Relaxed point defects in CoNi7Si8 (Pm)

Each is one defect in a periodic cell, named by the atoms that it adds and removes. Nearby atoms may have rearranged, and its site needn't be the most stable one. Unless it was free, the lattice is the bulk crystal's, which may come from another functional.

One Co vacancy (Co5Ni42Si48), relaxed in r2SCAN:
95
Lattice="-10.2236 0 -5.6105 -10.2078 0 -16.8316 20.455 -9.9079 5.6104" pbc="T T T"
Ni -15.235 -1.653 -18.956
Si -13.615 0 -18.342
Si -6.707 -4.949 -17.456
Si -11.757 -1.627 -17.389
Ni -5.097 -6.598 -16.845
Co -10.203 -3.209 -16.81
Ni -15.329 0 -16.835
Ni -7.658 -3.297 -16.162
Ni -12.798 0 -16.161
Ni -2.54 -6.593 -16.147
Si -9.285 -1.539 -15.607
Si -4.14 -4.951 -15.538
Si -0.823 -6.607 -14.658
Si -11.096 0 -14.71
Si -5.993 -3.298 -14.638
Ni 2.633 -8.268 -14.043
Ni -2.447 -4.949 -14.023
Ni -7.598 -1.64 -14.043
Ni 0.083 -8.276 -13.374
Ni -5.031 -4.954 -13.355
Ni 0.095 -4.936 -13.363
Ni -10.149 -1.632 -13.374
Si 1.654 -6.617 -12.756
Si -8.577 -3.29 -12.756
Si -13.64 0 -12.751
Si -3.404 -3.307 -12.73
Si -8.56 0 -12.719
Si 3.527 -8.253 -11.844
Si -1.516 -4.934 -11.802
Si -6.705 -1.655 -11.844
Co 0.014 -6.617 -11.229
Ni -5.105 -3.31 -11.234
Co -10.222 0 -11.219
Ni 2.554 -6.6 -10.565
Ni -2.547 -3.315 -10.537
Ni -12.783 0 -10.546
Ni -7.664 0 -10.548
Si 0.923 -4.933 -9.995
Si -9.299 -1.645 -9.971
Si 6.07 -8.246 -9.93
Si -4.147 -4.957 -9.928
Si -4.162 -1.662 -9.929
Si -0.832 -6.603 -9.077
Si -11.076 0 -9.054
Si 4.217 -6.61 -9.033
Si -6.015 -3.298 -9.033
Si -0.831 -3.3 -9.048
Si -6.011 0 -9.018
Ni 2.607 -8.273 -8.418
Ni 7.764 -8.246 -8.422
Ni -2.455 -4.959 -8.412
Ni 2.611 -4.959 -8.427
Ni -2.467 -1.662 -8.421
Ni -7.625 -1.635 -8.418
Ni 0.087 -4.972 -7.752
Ni 5.195 -8.258 -7.74
Ni -5.037 -1.65 -7.74
Si 1.651 -6.626 -7.118
Si 6.808 -6.599 -7.136
Si -3.424 -3.309 -7.136
Si -8.659 0 -7.043
Si 8.674 -8.259 -6.212
Si -1.524 -4.974 -6.192
Si 3.509 -4.959 -6.235
Si -6.718 -1.642 -6.234
Si -1.558 -1.649 -6.212
Ni 5.122 -6.607 -5.622
Co 0.006 -3.291 -5.619
Ni -5.093 0 -5.612
Ni 2.546 -3.308 -4.954
Ni 2.558 -6.611 -4.941
Ni 7.682 -6.59 -4.946
Ni -2.55 -3.318 -4.946
Ni -7.65 0 -4.94
Si 11.156 -8.262 -4.361
Si 0.916 -4.975 -4.385
Si 6.097 -8.245 -4.319
Si -4.135 -1.663 -4.319
Si -0.84 -3.305 -3.466
Si 4.223 -6.61 -3.417
Si -5.981 0 -3.408
Ni 7.775 -8.248 -2.795
Ni 2.603 -4.949 -2.817
Ni -2.457 -1.66 -2.795
Ni 10.298 -8.261 -2.147
Ni 5.185 -4.953 -2.134
Ni 0.066 -1.647 -2.147
Si 6.811 -6.601 -1.509
Si 1.643 -3.282 -1.508
Si 8.683 -8.281 -0.558
Si 13.737 -8.266 -0.624
Co 10.236 -6.699 0.021
Ni 5.114 -3.3 -0.011
Si 11.154 -8.369 1.225
Ni 15.428 -8.255 3.486

One Ni vacancy (Co6Ni41Si48), relaxed in r2SCAN:
95
Lattice="-10.2236 0 -5.6105 -10.2078 0 -16.8316 20.455 -9.9079 5.6104" pbc="T T T"
Ni -15.261 -1.57 -18.995
Si -6.702 -4.969 -17.466
Si -11.78 -1.65 -17.446
Ni -5.091 -6.581 -16.837
Co -10.208 -3.302 -16.838
Ni -15.323 -0.025 -16.837
Ni -2.555 -6.6 -16.179
Ni -7.653 -3.301 -16.171
Ni -12.786 -0.005 -16.179
Si -9.291 -1.645 -15.589
Si -4.14 -4.942 -15.53
Si -0.852 -6.598 -14.686
Si -11.084 -0.008 -14.686
Si -5.986 -3.279 -14.635
Ni 2.604 -8.257 -14.04
Ni -2.458 -4.939 -14.022
Ni -7.605 -1.645 -14.047
Ni 0.076 -8.257 -13.38
Ni 0.083 -4.957 -13.372
Ni -5.028 -4.95 -13.353
Ni -10.148 -1.648 -13.372
Si 6.781 -9.877 -12.791
Si -3.437 -3.28 -12.758
Si 1.665 -6.612 -12.738
Si -8.564 -3.299 -12.74
Si 3.653 -8.257 -11.949
Si -6.71 -1.637 -11.855
Si -1.545 -4.953 -11.812
Co 0.015 -6.61 -11.228
Ni -5.109 -3.281 -11.244
Ni 2.58 -6.635 -10.574
Ni -2.55 -3.299 -10.558
Si 6.08 -8.257 -9.966
Si -4.152 -4.953 -9.96
Si 0.948 -4.959 -9.979
Si -9.284 -1.646 -9.979
Si -4.148 -1.664 -9.92
Si -0.829 -6.6 -9.075
Si -0.836 -3.303 -9.074
Si -11.061 -0.005 -9.075
Si 4.234 -6.601 -9.035
Si -5.994 -3.327 -9.024
Si -5.997 -0.004 -9.035
Ni 2.622 -8.257 -8.436
Ni 7.766 -8.257 -8.43
Ni 2.629 -4.95 -8.424
Ni -2.462 -4.949 -8.433
Ni -7.602 -1.655 -8.424
Ni -2.466 -1.666 -8.411
Ni 5.203 -8.257 -7.761
Ni 0.083 -4.951 -7.763
Ni -5.036 -1.655 -7.743
Si 6.807 -9.907 -7.137
Si 11.888 -9.901 -7.128
Si 1.657 -6.602 -7.128
Si 6.807 -6.606 -7.137
Si -3.445 -3.325 -7.148
Si -8.575 -0.003 -7.128
Si 8.672 -8.257 -6.21
Si -1.564 -4.955 -6.224
Si 3.532 -4.967 -6.217
Si -1.553 -1.652 -6.202
Si -6.699 -1.639 -6.217
Co 10.238 -9.904 -5.617
Ni 5.128 -6.631 -5.624
Co 0.008 -3.304 -5.617
Ni 12.804 -9.878 -4.964
Ni 2.562 -3.304 -4.95
Ni 7.673 -9.904 -4.941
Ni 2.559 -6.616 -4.942
Ni 7.673 -6.61 -4.941
Ni -2.558 -3.306 -4.947
Si 11.165 -8.257 -4.372
Si 0.924 -4.96 -4.368
Si -4.16 -1.652 -4.349
Si 6.066 -8.257 -4.227
Si -0.844 -3.303 -3.464
Si 4.232 -6.729 -3.389
Ni 7.788 -8.257 -2.802
Ni 2.611 -4.96 -2.826
Ni -2.47 -1.656 -2.823
Ni 10.306 -8.257 -2.155
Ni 5.178 -5.036 -2.163
Ni 0.076 -1.654 -2.152
Si 6.766 -6.636 -1.57
Si 1.652 -3.306 -1.519
Si 8.657 -8.257 -0.605
Si 13.738 -8.257 -0.646
Ni 15.351 -9.882 -0.013
Co 10.217 -6.605 -0.011
Ni 5.107 -3.325 -0.023
Co -0.014 -0.001 -0.011
Ni 12.783 -9.897 0.668
Si 11.125 -8.257 1.237
Si 14.455 -9.784 2.221

One Si vacancy (Co6Ni42Si47), relaxed in r2SCAN:
95
Lattice="-10.2236 0 -5.6105 -10.2078 0 -16.8316 20.455 -9.9079 5.6104" pbc="T T T"
Ni -15.249 -1.703 -18.981
Si -6.689 -4.958 -17.452
Si -11.839 -1.598 -17.459
Ni -5.082 -6.625 -16.844
Co -10.222 -3.272 -16.83
Ni -15.312 0 -16.836
Co -10.22 0 -16.824
Ni -2.536 -6.6 -16.159
Ni -7.659 -3.295 -16.171
Ni -12.738 0 -16.118
Si -4.136 -4.958 -15.551
Si -9.295 -1.639 -15.574
Si -0.834 -6.603 -14.675
Si -5.999 -3.296 -14.65
Si -11.071 0 -14.658
Ni 2.616 -8.265 -14.039
Ni -2.45 -4.933 -14.025
Ni -7.615 -1.643 -14.039
Ni 0.076 -8.251 -13.358
Ni -5.023 -4.932 -13.362
Ni 0.091 -4.948 -13.372
Ni -10.155 -1.657 -13.358
Si -3.398 -3.243 -12.755
Si 1.669 -6.613 -12.731
Si -8.562 -3.295 -12.731
Si -13.641 0 -12.748
Si -8.583 0 -12.728
Si 3.546 -8.284 -11.855
Si -6.685 -1.624 -11.855
Si -1.539 -4.935 -11.824
Co 0.01 -6.608 -11.218
Ni -5.09 -3.283 -11.233
Co -10.235 0 -11.215
Ni 2.569 -6.616 -10.557
Ni -7.684 0 -10.551
Ni -2.544 -3.308 -10.548
Ni -12.785 0 -10.548
Si 6.124 -8.29 -9.971
Si 0.93 -4.947 -9.984
Si -9.305 -1.644 -9.965
Si -4.108 -1.618 -9.971
Si -4.143 -4.95 -9.94
Si -0.851 -6.611 -9.068
Si -0.842 -3.305 -9.065
Si -11.094 0 -9.054
Si -5.988 0 -9.067
Si 4.245 -6.606 -9.037
Si -5.987 -3.302 -9.037
Ni 2.623 -8.26 -8.427
Ni 7.77 -8.238 -8.399
Ni -2.458 -4.975 -8.414
Ni 2.616 -4.958 -8.427
Ni -2.461 -1.67 -8.399
Ni -7.609 -1.648 -8.426
Ni 5.208 -8.263 -7.76
Ni 0.083 -4.96 -7.761
Ni -5.024 -1.645 -7.76
Si 1.651 -6.614 -7.122
Si 6.806 -6.587 -7.143
Si -3.425 -3.321 -7.143
Si -8.573 0 -7.109
Si 8.667 -8.247 -6.194
Si -1.547 -4.973 -6.213
Si 3.526 -4.95 -6.23
Si -1.564 -1.661 -6.194
Si -6.698 -1.642 -6.237
Ni 5.128 -6.613 -5.625
Co 0.003 -3.3 -5.607
Ni -5.098 0 -5.615
Ni 2.557 -6.612 -4.95
Ni 7.673 -6.575 -4.963
Ni -2.558 -3.333 -4.963
Ni 2.561 -3.292 -4.946
Ni -7.648 0 -4.925
Si 11.15 -8.264 -4.355
Si 0.922 -4.961 -4.374
Si 6.097 -8.264 -4.286
Si -4.135 -1.644 -4.286
Si -0.859 -3.297 -3.458
Si 4.216 -6.612 -3.429
Si -5.962 0 -3.354
Ni 7.82 -8.24 -2.834
Ni 2.608 -4.95 -2.817
Ni -2.411 -1.668 -2.834
Ni 10.301 -8.262 -2.141
Ni 5.193 -4.976 -2.141
Ni 0.07 -1.646 -2.141
Si 6.818 -6.665 -1.534
Si 1.643 -3.294 -1.511
Si 8.601 -8.31 -0.628
Si 13.757 -8.266 -0.626
Co 10.217 -6.636 0.002
Ni 5.12 -3.295 -0.015
Si 11.144 -8.269 1.258
Ni 15.414 -8.205 3.462
